Relaxed surfaces of AsHf2Se2 (R-3m)

Miller indices refer to the conventional cell with roughly a = 3.7 Å, c = 28.4 Å. A slab's termination, or an adsorbate's site, needn't be the most stable one. Unless it was free, the lattice is the bulk crystal's, which may come from another functional.

A (0001) slab (2 As, 4 Hf and 4 Se atoms), relaxed in r2SCAN+D4:
10
Lattice="3.7651 0 0 -1.8825 3.2607 0 0 0 30.6867" pbc="T T F"
Se 0 0 7.491
Hf 1.883 1.087 9.04
As 0 2.174 10.628
Hf 0 0 12.216
Se 1.883 1.087 13.765
Se 0 2.174 16.922
Hf 0 0 18.47
As 1.883 1.087 20.058
Hf 0 2.174 21.647
Se 0 0 23.195
